Relaxed point defects in HfTiO4 (P-1)

Each is one defect in a periodic cell, named by the atoms that it adds and removes. Nearby atoms may have rearranged, and its site needn't be the most stable one. Unless it was free, the lattice is the bulk crystal's, which may come from another functional.

One interstitial Se atom (Hf16O64SeTi16, charge -2), loosely relaxed in r2SCAN:
97
Lattice="-0.5554 -1.0788 10.6382 9.4808 -0.6269 5.44 -0.9285 9.4803 5.4822" pbc="T T T"
Hf -0.003 1.387 1.112
O 1.344 0.03 1.97
O 0.935 2.361 2.923
Ti 2.066 0.827 3.609
O 0.797 -0.038 4.631
O 0.409 4.938 4.581
O 5.674 -0.126 4.741
O 3.308 1.472 4.891
O 0.729 2.386 5.691
O 5.546 2.287 5.848
O 0.449 7.363 5.8
O 3.21 3.939 6.027
Hf -0.256 0.743 6.443
Hf 4.555 0.61 6.538
Hf -0.61 5.766 6.504
Hf 4.411 5.583 6.66
Ti 1.964 3.03 7.008
Ti 1.691 8.021 7.106
O 5.911 -0.65 7.432
O 1.05 -0.539 7.378
Ti 6.324 3.018 7.39
O 0.737 4.513 7.362
O 3.005 1.477 7.546
O 2.838 6.525 7.793
O 7.875 1.25 7.853
O 4.743 3.958 8.073
O 0.652 1.748 8.217
O 5.409 1.572 8.439
O 0.363 6.82 8.363
O 5.247 6.78 8.531
O 2.372 8.839 8.772
O 2.423 3.659 8.853
Ti 6.719 0.193 9.065
Ti 1.831 0.381 9.064
O 7.212 3.564 9.09
Ti 6.322 5.249 9.119
Ti 1.479 5.274 9.078
Hf 8.884 2.512 9.578
Hf 4.133 2.795 9.659
Hf 3.723 7.578 9.659
O 0.565 -0.612 9.982
O 0.137 4.479 10.022
O 5.432 -0.69 10.107
O 3.186 0.998 10.207
O 7.916 0.898 10.373
O 5.127 4.485 10.38
O 2.739 5.933 10.36
O 7.591 5.961 10.392
O 0.772 1.739 10.883
O 0.255 6.956 11.105
O 5.405 1.822 11.162
O 5 6.852 11.274
O 3.089 3.421 11.43
O 2.648 8.39 11.425
O 7.892 3.362 11.518
O 7.553 8.416 11.533
Hf 4.364 0.177 11.794
Hf -0.759 5.454 11.922
Hf 4.057 5.209 12.012
Ti 1.754 2.557 12.309
Ti 6.599 2.487 12.46
Ti 6.29 7.486 12.493
Ti 1.412 7.588 12.533
O 0.786 4.2 12.585
O 5.674 -1.09 12.724
O 5.344 3.893 12.909
O 2.853 1.015 12.981
O 7.724 0.99 13.051
O 7.406 5.943 13.152
O 2.586 6.113 13.18
O 5.277 1.207 13.727
O 0.16 6.325 13.743
O 4.989 6.19 13.856
O 2.443 3.295 14.046
O 2.162 8.406 14.127
O 7.29 3.243 14.194
O 6.969 8.194 14.203
Ti 6.385 -0.296 14.4
Ti 1.259 4.765 14.413
Ti 6.07 4.705 14.553
Hf 8.752 2.018 14.834
Hf 3.764 2.016 14.874
Hf 8.389 7.023 15.004
Hf 3.483 7.071 15.023
O 7.74 0.354 15.542
O 4.763 3.776 15.456
O 2.464 5.432 15.711
O 7.377 5.428 15.779
O 4.761 6.242 16.572
O 2.377 7.889 16.774
O 7.27 7.853 16.834
Se 7.953 2.42 17.267
O 5.838 3.927 17.743
Ti 6.009 6.963 17.822
O 7.291 5.665 18.566
O 6.693 7.786 19.504
Hf 8.076 6.535 20.356

One interstitial Se atom (Hf16O64SeTi16), loosely relaxed in r2SCAN:
97
Lattice="-0.5554 -1.0788 10.6382 9.4808 -0.6269 5.44 -0.9285 9.4803 5.4822" pbc="T T T"
Hf -0.018 1.301 1.217
O 1.334 0.001 2.132
O 3.667 -0.325 2.989
O 0.941 2.381 3.036
Ti 2.228 1 3.533
O 0.376 0.02 4.612
O 5.698 -0.072 4.751
O 0.466 4.89 4.822
O 3.452 1.691 4.905
Se 2.109 -0.513 5.36
O 0.677 2.334 5.816
O 5.681 2.394 5.821
O 0.4 7.388 5.876
O 3.208 4.011 6.062
Hf -0.357 0.682 6.538
Hf 4.642 0.799 6.536
Hf 4.244 5.73 6.645
Hf -0.638 5.771 6.556
Ti 1.967 3.08 7.023
Ti 1.663 8.089 7.088
Ti 6.823 3.017 7.18
O 5.978 -0.489 7.38
O 0.679 4.484 7.455
O 5.608 4.467 7.521
O 3.093 1.587 7.686
O 2.738 6.644 7.791
O 7.979 1.514 7.86
O 0.638 1.701 8.35
O 5.524 1.782 8.408
O 5.173 6.747 8.485
O 0.291 6.797 8.48
O 2.686 3.89 8.697
O 7.655 3.901 8.754
Ti 6.63 0.226 9.112
Ti 1.717 0.268 9.078
Ti 1.397 5.289 9.134
Ti 6.347 5.298 9.207
Hf 4.006 2.606 9.59
Hf 3.735 7.676 9.626
Hf 8.892 2.525 9.698
O 5.311 -0.652 10.029
O 0.16 4.345 10.085
O 0.558 -0.595 10.211
O 5.08 4.342 10.156
O 2.971 0.984 10.281
O 2.681 6.046 10.342
O 7.776 0.973 10.439
O 7.616 6.005 10.419
O 0.42 1.843 11.091
O 5.23 1.747 11.169
O -0.065 6.646 11.248
O 5.045 6.784 11.176
O 2.907 3.475 11.327
O 7.77 3.411 11.427
O 2.925 8.392 11.525
O 7.534 8.399 11.578
Hf 4.23 0.065 11.875
Hf 3.958 5.207 11.901
Ti 1.645 2.591 12.315
Ti 6.519 2.439 12.375
Ti 6.218 7.515 12.489
Ti 1.119 7.348 12.621
O 5.68 -1.07 12.697
O 5.22 3.846 12.822
O 0.395 3.935 12.781
O 2.775 1.09 12.968
O 7.683 0.983 13.109
O 2.431 5.994 13.112
O 7.338 5.967 13.19
O -0.346 8.632 13.224
O 5.241 1.199 13.71
O 4.871 6.212 13.744
O 0.044 6.178 13.833
O 2.433 3.348 14.002
O 2.031 8.366 14.023
O 7.251 3.266 14.062
O 6.846 8.214 14.23
Ti 6.379 -0.277 14.401
Ti 6.03 4.713 14.413
Ti 1.177 4.684 14.476
Hf 8.61 2 14.942
Hf 3.872 2.186 14.854
Hf 3.391 7.068 14.939
Hf 8.209 6.94 15.06
O 4.783 3.905 15.51
O 7.655 0.349 15.675
O 2.398 5.447 15.695
O 7.179 5.341 15.768
O 4.644 6.304 16.555
O 2.268 7.887 16.604
O 7.516 2.74 16.711
O 7.159 7.8 16.857
Hf 8.418 4.452 17.374
Ti 5.911 6.929 17.838
O 7.056 5.454 18.513
O 6.593 7.714 19.548
Hf 8.085 6.618 20.35

One interstitial Se atom (Hf16O64SeTi16, charge +2), relaxed in r2SCAN:
97
Lattice="-0.5554 -1.0788 10.6382 9.4808 -0.6269 5.44 -0.9285 9.4803 5.4822" pbc="T T T"
Hf -0.005 1.308 1.149
O 1.289 0.016 2.087
O 0.904 2.343 2.991
Ti 1.922 0.911 3.798
O 5.658 -0.116 4.568
O 0.728 -0.086 4.715
O 0.458 4.93 4.806
O 3.35 1.518 4.874
O 0.789 2.317 5.672
O 5.638 2.315 5.75
O 0.315 7.343 5.893
O 3.191 3.956 5.982
Hf 4.582 0.733 6.499
Hf -0.288 0.771 6.46
Hf -0.717 5.674 6.587
Hf 4.201 5.668 6.694
Ti 1.959 3.055 6.997
Ti 6.834 3.011 7.075
Ti 1.412 7.953 7.221
O 5.968 -0.534 7.331
O 1.047 -0.493 7.363
O 0.632 4.412 7.477
O 3.093 1.592 7.614
O 5.473 4.315 7.588
O 7.966 1.528 7.739
O 2.686 6.512 7.882
O 5.526 1.721 8.33
O 0.661 1.808 8.312
O 0.272 6.774 8.436
O 2.726 3.934 8.623
O 5.182 6.641 8.571
O 7.595 3.851 8.724
Ti 6.648 0.249 9.043
Ti 1.736 0.293 9.026
O 2.106 8.722 9.032
Ti 1.44 5.275 9.077
Ti 6.312 5.221 9.198
Hf 4.104 2.72 9.456
Hf 8.891 2.58 9.614
Hf 3.703 7.358 9.886
O 0.498 -0.623 10.028
O 5.325 -0.613 10.007
O 0.179 4.437 10.136
O 3.065 1.077 10.172
O 5.051 4.394 10.225
O 7.905 0.929 10.317
O 2.591 5.851 10.501
O 7.518 5.943 10.488
O 0.476 1.834 11.047
O 5.412 1.938 11.037
O 0.089 6.85 11.228
O 2.947 3.39 11.31
O 7.82 3.338 11.397
O 4.933 6.707 11.369
O 2.665 8.398 11.545
O 7.496 8.402 11.519
Hf 4.295 0.446 11.661
Hf -0.9 5.198 11.922
Hf 3.893 5.063 12.078
Ti 1.682 2.565 12.334
O 5.879 -0.937 12.517
Ti 6.563 2.501 12.471
Ti 1.342 7.532 12.507
Ti 6.258 7.489 12.522
O 0.403 3.934 12.811
O 5.272 3.849 12.915
O 2.812 1.151 12.969
O 7.72 1.009 13.113
O 7.333 5.977 13.226
O 2.473 6.062 13.209
O 5.302 1.275 13.656
O 0.03 6.258 13.806
O 2.521 3.471 13.948
O 4.904 6.192 13.925
O 7.376 3.378 14.051
O 2.021 8.31 14.226
O 6.943 8.274 14.188
Ti 6.544 -0.19 14.347
Ti 6.039 4.728 14.539
Ti 1.161 4.772 14.464
Hf 3.789 2.119 14.848
Hf 8.705 2.098 14.953
Hf 3.42 7.048 15.04
Hf 8.279 7.014 15.088
O 4.804 3.831 15.555
O 7.673 0.435 15.651
O 2.359 5.472 15.787
O 7.215 5.455 15.862
O 7.535 2.849 16.727
O 4.645 6.265 16.667
O 7.264 7.862 16.837
O 2.348 7.89 17.012
Ti 6.06 6.881 17.76
O 7.092 5.444 18.547
Se 3.233 8.086 18.809
O 6.695 7.764 19.465
Hf 7.996 6.474 20.393

One interstitial Se atom (Hf16O64SeTi16, charge +4), loosely relaxed in r2SCAN:
97
Lattice="-0.5554 -1.0788 10.6382 9.4808 -0.6269 5.44 -0.9285 9.4803 5.4822" pbc="T T T"
Hf -0.121 1.27 1.134
O 1.32 -0.041 1.868
O 0.901 2.29 3.046
Ti 2.235 0.918 3.137
O 1.087 -0.168 4.523
O 5.643 -0.134 4.8
O 3.304 1.439 4.802
O 0.46 4.825 4.84
O 5.611 2.355 5.839
O 0.372 7.317 5.801
Se 2.035 0.365 5.869
O 0.583 2.217 5.918
O 3.174 3.918 6.075
Hf 4.767 0.738 6.611
Hf -0.666 5.738 6.573
Hf 4.262 5.672 6.631
Ti 1.712 7.94 6.991
Ti 1.891 3.117 7.122
O 0.973 -0.547 7.245
Ti 6.859 3.033 7.169
O 5.922 -0.631 7.457
O 0.632 4.457 7.502
O 3.097 1.542 7.648
O 5.557 4.393 7.563
O 7.947 1.508 7.847
O 2.767 6.511 7.791
O 0.566 1.725 8.431
O 5.533 1.699 8.403
O 0.331 6.789 8.418
O 5.223 6.752 8.472
O 2.497 8.891 8.6
O 2.657 3.856 8.742
O 7.603 3.832 8.802
Ti 6.699 0.203 9.094
Ti 1.762 0.307 9.07
Ti 6.334 5.241 9.194
Ti 1.409 5.318 9.155
Hf 4.059 2.622 9.59
Hf 3.752 7.597 9.578
Hf 8.896 2.48 9.711
O 0.502 -0.633 9.971
O 5.408 -0.672 10.073
O 0.158 4.407 10.137
O 3.038 0.982 10.231
O 5.062 4.366 10.197
O 2.664 6.074 10.389
O 7.83 0.885 10.464
O 7.527 5.95 10.476
O 0.379 1.817 11.114
O 5.291 1.806 11.155
O 0.1 6.819 11.193
O 4.957 6.834 11.219
O 2.904 3.459 11.349
O 7.438 8.389 11.417
O 2.39 8.573 11.449
O 7.77 3.375 11.451
Hf 4.347 0.124 11.802
Hf -0.967 5.205 11.891
Hf 3.971 5.182 11.902
Hf 8.784 0.09 12.174
Ti 1.606 2.613 12.303
Ti 6.464 2.582 12.447
Ti 6.244 7.441 12.484
Ti 1.26 7.244 12.64
O 5.66 -1.131 12.751
O 2.76 1.031 12.828
O 0.393 3.982 12.796
O 5.193 3.896 12.894
O 2.499 5.953 13.155
O 7.358 5.995 13.219
O 7.518 1.112 13.256
O 5.115 1.147 13.737
O 4.935 6.246 13.796
O 0.043 6.258 13.78
O 2.361 3.273 14.051
O 7.251 3.376 14.111
O 2.038 8.295 14.068
O 7.102 8.361 14.091
Ti 6.307 -0.259 14.421
Ti 1.143 4.665 14.519
Ti 6.008 4.758 14.524
Hf 3.768 2.128 14.955
Hf 8.58 2.059 15.014
Hf 8.301 6.976 15.016
Hf 3.43 7.068 14.993
O 4.751 3.826 15.526
O 7.56 0.398 15.72
O 2.372 5.455 15.741
O 7.257 5.423 15.795
O 4.71 6.24 16.541
O 7.216 7.844 16.731
O 2.354 7.886 16.688
O 7.519 2.846 16.769
Ti 5.969 6.931 17.774
O 7.088 5.502 18.55
O 6.863 7.981 19.305
Hf 7.966 6.521 20.376

One interstitial Se atom (Hf16O64SeTi16, charge +6), loosely relaxed in r2SCAN:
97
Lattice="-0.5554 -1.0788 10.6382 9.4808 -0.6269 5.44 -0.9285 9.4803 5.4822" pbc="T T T"
O 1.278 -0.092 1.854
O 0.849 2.255 3.041
Ti 2.183 0.86 3.105
O 1.117 -0.13 4.559
O 5.652 -0.137 4.795
O 0.461 4.769 4.844
O 3.146 1.409 4.853
O 5.558 2.339 5.836
O 0.385 7.289 5.76
Se 2.015 0.51 5.906
O 0.838 1.887 5.958
O 3.162 3.883 6.096
Hf 9.312 0.647 6.606
Hf 4.831 0.655 6.577
Hf 4.237 5.643 6.611
Hf -0.68 5.739 6.557
Ti 1.732 7.906 6.955
O 1.039 -0.391 7.116
Ti 6.817 3.059 7.111
Ti 1.881 3.174 7.237
O 2.904 1.271 7.301
O 5.919 -0.674 7.506
O 0.625 4.441 7.498
O 5.547 4.41 7.563
O 7.861 1.53 7.839
O 2.772 6.488 7.805
O 5.374 1.662 8.405
O 0.352 6.776 8.409
O 0.683 1.827 8.512
O 5.231 6.783 8.467
O 2.519 8.908 8.556
O 2.726 3.794 8.76
O 7.575 3.837 8.781
Ti 6.674 0.204 9.104
Ti 1.768 0.326 9.104
Ti 6.361 5.28 9.169
Ti 1.419 5.352 9.189
Hf 8.834 2.507 9.628
Hf 3.756 7.607 9.567
Hf 4.174 2.692 9.766
O 0.505 -0.618 9.963
O 5.418 -0.679 10.101
O 0.196 4.412 10.148
O 3.066 1.018 10.202
O 5.113 4.438 10.249
O 2.652 6.107 10.423
O 7.887 0.885 10.461
O 7.538 5.957 10.474
O 0.368 1.811 11.163
O 5.343 1.777 11.213
O 0.1 6.844 11.178
O 4.945 6.88 11.231
O 7.82 3.339 11.437
O 2.933 3.48 11.408
O 7.418 8.404 11.377
O 2.328 8.675 11.428
Hf 4.336 0.114 11.835
Hf -0.969 5.233 11.881
Hf 4.01 5.217 11.952
Hf 8.68 -0.056 12.155
Ti 1.599 2.63 12.332
Ti 6.53 2.588 12.491
Ti 6.273 7.442 12.479
Ti 1.309 7.242 12.596
O 5.669 -1.133 12.765
O 0.378 4.004 12.81
O 2.76 1.042 12.893
O 5.244 3.904 12.892
O 2.503 5.964 13.168
O 7.379 6.014 13.209
O 7.568 1.113 13.277
O 7.867 -1.45 13.743
O 0.041 6.32 13.738
O 5.122 1.138 13.778
O 4.936 6.229 13.795
O 2.015 8.301 14.046
O 2.32 3.287 14.087
O 7.291 3.383 14.115
O 7.127 8.403 14.06
Ti 6.321 -0.23 14.426
Ti 1.105 4.681 14.535
Ti 6.005 4.748 14.535
Hf 3.721 2.117 14.964
Hf 8.613 2.057 15.037
Hf 8.31 6.991 14.997
Hf 3.423 7.083 14.986
O 4.725 3.795 15.501
O 7.549 0.41 15.737
O 7.283 5.417 15.768
O 2.344 5.481 15.762
O 4.703 6.208 16.52
O 7.151 7.782 16.674
O 2.342 7.906 16.671
O 7.507 2.867 16.765
Ti 5.91 6.888 17.776
O 7.072 5.497 18.557
Hf 7.98 6.542 20.37

One interstitial Se atom (Hf16O64SeTi16, charge -1, atomic moments summing to 0.9 μB), loosely relaxed in r2SCAN:
97
Lattice="-0.5554 -1.0788 10.6382 9.4808 -0.6269 5.44 -0.9285 9.4803 5.4822" pbc="T T T"
Hf -0.004 1.307 1.218
O 1.331 0.007 2.112
O 3.691 -0.325 2.983
O 0.917 2.386 3.022
Ti 2.222 1.009 3.572
O 0.375 -0.005 4.614
O 5.71 -0.072 4.749
O 0.458 4.887 4.82
O 3.489 1.694 4.931
Se 2.125 -0.527 5.355
O 0.69 2.326 5.801
O 5.702 2.397 5.822
O 0.403 7.39 5.868
O 3.205 4.007 6.07
Hf -0.347 0.667 6.53
Hf 4.646 0.81 6.535
Hf -0.635 5.774 6.545
Hf 4.232 5.731 6.652
Ti 1.961 3.072 7.026
Ti 1.643 8.105 7.11
Ti 6.829 3.024 7.179
O 5.995 -0.478 7.371
O 0.679 4.482 7.45
O 5.602 4.472 7.522
O 3.094 1.584 7.695
O 7.968 1.513 7.847
O 2.731 6.635 7.811
O 0.643 1.712 8.337
O 5.52 1.785 8.413
O 0.287 6.795 8.464
O 5.163 6.755 8.496
O 2.685 3.889 8.703
O 7.644 3.897 8.765
Ti 6.626 0.222 9.11
Ti 1.735 0.257 9.058
Ti 1.403 5.295 9.13
Ti 6.344 5.306 9.208
Hf 4.007 2.605 9.599
Hf 3.719 7.687 9.631
Hf 8.892 2.523 9.687
O 5.307 -0.656 10.023
O 0.162 4.351 10.078
O 0.559 -0.584 10.202
O 5.081 4.343 10.156
O 2.969 0.986 10.287
O 7.781 0.97 10.428
O 2.67 6.048 10.359
O 7.62 6.009 10.411
O 0.423 1.851 11.085
O 5.231 1.74 11.174
O -0.115 6.661 11.217
O 5.05 6.78 11.182
O 2.918 3.478 11.33
O 7.77 3.408 11.433
O 2.95 8.4 11.539
O 7.541 8.401 11.576
Hf 4.212 0.054 11.885
Hf 3.958 5.214 11.914
Ti 1.662 2.58 12.32
Ti 6.52 2.432 12.38
Ti 6.225 7.521 12.486
Ti 1.131 7.348 12.591
O 5.686 -1.059 12.693
O 5.221 3.846 12.818
O 0.402 3.932 12.777
O 2.789 1.107 12.968
O 7.689 0.978 13.1
O 2.454 5.983 13.133
O 7.339 5.96 13.18
O -0.365 8.639 13.22
O 5.25 1.207 13.716
O 0.02 6.155 13.824
O 4.882 6.217 13.755
O 2.427 3.348 14.005
O 7.249 3.257 14.068
O 2.03 8.356 14.054
O 6.843 8.212 14.23
Ti 6.384 -0.275 14.398
Ti 6.023 4.712 14.414
Ti 1.161 4.699 14.465
Hf 8.62 1.998 14.939
Hf 3.865 2.184 14.851
Hf 3.373 7.059 14.941
Hf 8.207 6.931 15.06
O 4.774 3.904 15.509
O 7.663 0.352 15.666
O 2.394 5.434 15.705
O 7.156 5.338 15.763
O 4.632 6.301 16.565
O 2.268 7.876 16.613
O 7.524 2.747 16.717
O 7.136 7.805 16.856
Hf 8.432 4.465 17.379
Ti 5.902 6.927 17.841
O 7.039 5.446 18.501
O 6.587 7.706 19.551
Hf 8.102 6.628 20.337

One interstitial Se atom (Hf16O64SeTi16, charge +1, atomic moments summing to 0.8 μB), loosely relaxed in r2SCAN:
97
Lattice="-0.5554 -1.0788 10.6382 9.4808 -0.6269 5.44 -0.9285 9.4803 5.4822" pbc="T T T"
Hf -0.044 1.301 1.207
O 1.306 -0.027 2.126
O 0.925 2.367 3.028
Ti 2.22 0.985 3.451
O 0.433 0.027 4.661
O 5.686 -0.076 4.765
O 0.464 4.878 4.811
O 3.378 1.611 4.935
Se 2.129 -0.5 5.376
O 0.656 2.313 5.845
O 5.652 2.375 5.832
O 0.403 7.382 5.855
O 3.212 3.979 6.064
Hf -0.639 5.77 6.544
Hf -0.42 0.691 6.574
Hf 4.66 0.783 6.567
Hf 4.258 5.711 6.629
Ti 1.952 3.066 7.034
Ti 1.673 8.06 7.075
Ti 6.838 3.026 7.169
O 5.942 -0.533 7.401
O 5.607 4.448 7.516
O 0.684 4.495 7.45
O 3.058 1.546 7.675
O 2.752 6.612 7.775
O 7.959 1.51 7.855
O 0.616 1.727 8.376
O 5.504 1.759 8.406
O 5.201 6.733 8.46
O 0.318 6.826 8.474
O 2.712 9.102 8.477
O 2.678 3.868 8.702
O 7.616 3.854 8.786
Ti 6.63 0.234 9.11
Ti 1.698 0.298 9.095
Ti 1.418 5.3 9.114
Ti 6.355 5.272 9.202
Hf 4.013 2.607 9.597
Hf 3.781 7.655 9.59
Hf 8.887 2.511 9.707
O 5.332 -0.656 10.047
O 0.156 4.391 10.088
O 0.549 -0.591 10.216
O 5.075 4.343 10.155
O 2.972 0.991 10.291
O 2.709 6.042 10.314
O 7.78 0.955 10.443
O 7.619 5.998 10.406
O 0.41 1.849 11.095
O 5.239 1.754 11.173
O 0.017 6.778 11.211
O 5.057 6.786 11.161
O 2.913 3.48 11.341
O 7.777 3.404 11.437
O 2.884 8.343 11.49
O 7.517 8.401 11.547
Hf 4.249 0.071 11.865
Hf -1 5.149 11.88
Hf 3.964 5.22 11.893
Ti 1.64 2.601 12.31
Ti 6.506 2.47 12.389
Ti 6.221 7.508 12.479
O 5.659 -1.091 12.718
Ti 1.137 7.363 12.715
O 5.24 3.883 12.81
O 0.412 3.964 12.763
O 2.763 1.065 12.963
O 7.647 1 13.132
O 2.444 5.998 13.13
O 7.349 5.983 13.178
O -0.331 8.675 13.226
O 5.206 1.2 13.724
O 4.889 6.224 13.746
O 0.045 6.19 13.82
O 2.416 3.316 14.019
O 2.05 8.387 14.036
O 7.244 3.282 14.077
O 6.894 8.266 14.192
Ti 6.359 -0.266 14.409
Ti 6.019 4.717 14.425
Ti 1.182 4.673 14.479
Hf 3.829 2.144 14.905
Hf 8.597 2.024 14.965
Hf 8.199 6.964 15.019
Hf 3.415 7.067 14.956
O 4.775 3.87 15.494
O 7.63 0.376 15.693
O 2.406 5.438 15.694
O 7.22 5.363 15.75
O 4.667 6.283 16.539
O 2.278 7.884 16.608
O 7.531 2.793 16.741
O 7.15 7.808 16.838
Ti 5.921 6.923 17.836
O 7.086 5.456 18.49
O 6.604 7.741 19.532
Hf 8.067 6.618 20.352

One interstitial Se atom (Hf16O64SeTi16, charge +3, atomic moments summing to 0.9 μB), loosely relaxed in r2SCAN:
97
Lattice="-0.5554 -1.0788 10.6382 9.4808 -0.6269 5.44 -0.9285 9.4803 5.4822" pbc="T T T"
Hf -0.112 1.252 1.123
O 1.304 0.005 1.94
O 0.966 2.346 3.126
Ti 2.327 1.028 3.154
O 0.422 -0.137 4.771
O 5.7 -0.145 4.756
O 3.536 1.598 4.771
O 0.458 4.821 4.825
Se 1.812 0.627 5.532
O 5.693 2.369 5.802
O 0.375 7.337 5.825
O 0.75 2.062 5.916
O 3.182 3.925 6.051
Hf 4.715 0.745 6.514
Hf -0.655 5.726 6.563
Hf 4.191 5.633 6.679
Ti 6.857 3.036 7.144
Ti 1.649 7.998 7.062
Ti 1.979 3.13 7.207
O 0.959 -0.491 7.334
O 5.93 -0.599 7.387
O 0.659 4.448 7.491
O 3.076 1.531 7.564
O 5.546 4.389 7.595
O 7.982 1.51 7.842
O 2.741 6.57 7.834
O 5.522 1.699 8.369
O 0.285 6.778 8.418
O 5.188 6.746 8.543
O 0.76 1.903 8.561
O 2.784 3.953 8.705
O 7.588 3.817 8.819
O 2.333 8.86 8.776
Ti 6.674 0.188 9.042
Ti 1.756 0.335 9.036
Ti 1.408 5.341 9.148
Ti 6.339 5.24 9.219
Hf 4.12 2.638 9.593
Hf 8.851 2.487 9.683
Hf 3.679 7.609 9.691
O 5.391 -0.697 10.036
O 0.502 -0.604 9.99
O 0.189 4.423 10.144
O 3.095 0.991 10.19
O 5.104 4.36 10.262
O 7.818 0.869 10.433
O 2.635 6.019 10.429
O 7.562 5.954 10.467
O 5.344 1.813 11.121
O 0.384 1.813 11.174
O 4.942 6.781 11.248
O 0.063 6.865 11.193
O 2.905 3.453 11.318
O 7.82 3.338 11.446
O 7.439 8.384 11.393
O 2.576 8.466 11.464
Hf 4.384 0.14 11.729
Hf -0.949 5.242 11.92
Hf 3.96 5.143 11.966
Hf 8.696 -0.251 12.074
Ti 1.618 2.645 12.315
Ti 6.54 2.498 12.463
Ti 1.369 7.424 12.512
Ti 6.232 7.451 12.45
O 5.614 -1.13 12.767
O 2.853 1.084 12.805
O 0.395 3.988 12.788
O 5.144 3.768 12.967
O 7.671 1.065 13.185
O 7.315 5.94 13.177
O 2.479 6.003 13.152
O 5.243 1.174 13.69
O 4.907 6.196 13.827
O 0.033 6.257 13.767
O 2.401 3.34 14.018
O 7.285 3.326 14.088
O 2.038 8.304 14.097
O 7.017 8.297 14.066
Ti 6.348 -0.244 14.415
Ti 1.115 4.716 14.496
Ti 6.021 4.722 14.495
Hf 3.885 2.229 14.861
Hf 8.642 2.059 15.008
Hf 8.22 6.914 15.009
Hf 3.387 7.037 14.989
O 4.799 3.876 15.601
O 7.609 0.398 15.685
O 2.344 5.437 15.747
O 7.262 5.318 15.775
O 4.601 6.222 16.597
O 6.953 7.653 16.68
O 7.556 2.84 16.794
O 2.327 7.898 16.761
Ti 5.789 6.83 17.877
O 7.052 5.465 18.565
O 6.886 7.976 19.241
Hf 8.022 6.521 20.346

One interstitial Se atom (Hf16O64SeTi16, charge +5, atomic moments summing to 0.9 μB), loosely relaxed in r2SCAN:
97
Lattice="-0.5554 -1.0788 10.6382 9.4808 -0.6269 5.44 -0.9285 9.4803 5.4822" pbc="T T T"
Hf -0.15 1.273 1.152
O 1.304 -0.073 1.834
O 0.868 2.268 3.036
Ti 2.195 0.867 3.112
O 1.065 -0.144 4.495
O 5.66 -0.137 4.789
O 3.223 1.431 4.814
O 0.462 4.782 4.841
O 5.576 2.344 5.836
O 0.384 7.295 5.768
Se 2.001 0.495 5.886
O 0.747 1.988 5.94
O 3.166 3.898 6.089
Hf 4.802 0.669 6.576
Hf -0.673 5.739 6.563
Hf 4.245 5.652 6.623
Ti 1.734 7.911 6.96
Ti 6.827 3.048 7.131
O 0.991 -0.456 7.197
Ti 1.884 3.151 7.19
O 2.951 1.345 7.397
O 5.925 -0.656 7.484
O 0.627 4.441 7.497
O 5.543 4.401 7.576
O 7.89 1.524 7.844
O 2.768 6.487 7.805
O 5.419 1.675 8.405
O 0.343 6.772 8.406
O 0.638 1.804 8.49
O 5.223 6.778 8.481
O 2.508 8.892 8.569
O 2.703 3.799 8.752
O 7.577 3.825 8.801
Ti 6.676 0.205 9.095
Ti 1.761 0.329 9.084
Ti 1.419 5.33 9.17
Ti 6.355 5.271 9.182
Hf 3.738 7.604 9.595
Hf 8.854 2.489 9.658
Hf 4.152 2.685 9.722
O 0.501 -0.617 9.966
O 5.412 -0.676 10.087
O 0.184 4.414 10.148
O 3.067 1.015 10.195
O 5.106 4.42 10.249
O 2.658 6.068 10.411
O 7.862 0.879 10.463
O 7.541 5.957 10.473
O 0.374 1.816 11.147
O 5.331 1.792 11.197
O 0.104 6.848 11.183
O 4.948 6.86 11.235
O 7.811 3.344 11.449
O 2.929 3.471 11.396
O 7.427 8.399 11.386
O 2.409 8.592 11.438
Hf 4.34 0.125 11.82
Hf -0.958 5.236 11.89
Hf 3.997 5.205 11.951
Hf 8.705 -0.027 12.172
Ti 1.603 2.622 12.329
Ti 6.511 2.587 12.485
Ti 6.267 7.444 12.478
Ti 1.316 7.276 12.589
O 5.67 -1.122 12.754
O 0.382 3.993 12.806
O 2.757 1.036 12.858
O 5.226 3.897 12.904
O 2.5 5.972 13.168
O 7.37 6.005 13.207
O 7.551 1.115 13.275
O 0.042 6.292 13.745
O 7.842 -1.458 13.766
O 5.12 1.145 13.763
O 4.934 6.234 13.804
O 2.337 3.292 14.076
O 7.278 3.382 14.12
O 2.019 8.302 14.062
O 7.115 8.387 14.066
Ti 6.318 -0.234 14.423
Ti 1.108 4.687 14.527
Ti 6.007 4.755 14.541
Hf 3.737 2.124 14.954
Hf 8.602 2.062 15.034
Hf 8.312 6.994 14.999
Hf 3.421 7.08 14.986
O 4.738 3.809 15.52
O 7.552 0.41 15.734
O 7.279 5.418 15.779
O 2.347 5.479 15.764
O 4.701 6.218 16.532
O 7.161 7.794 16.694
O 2.35 7.904 16.679
O 7.511 2.866 16.779
Ti 5.919 6.899 17.781
O 7.073 5.497 18.556
Hf 7.987 6.536 20.364
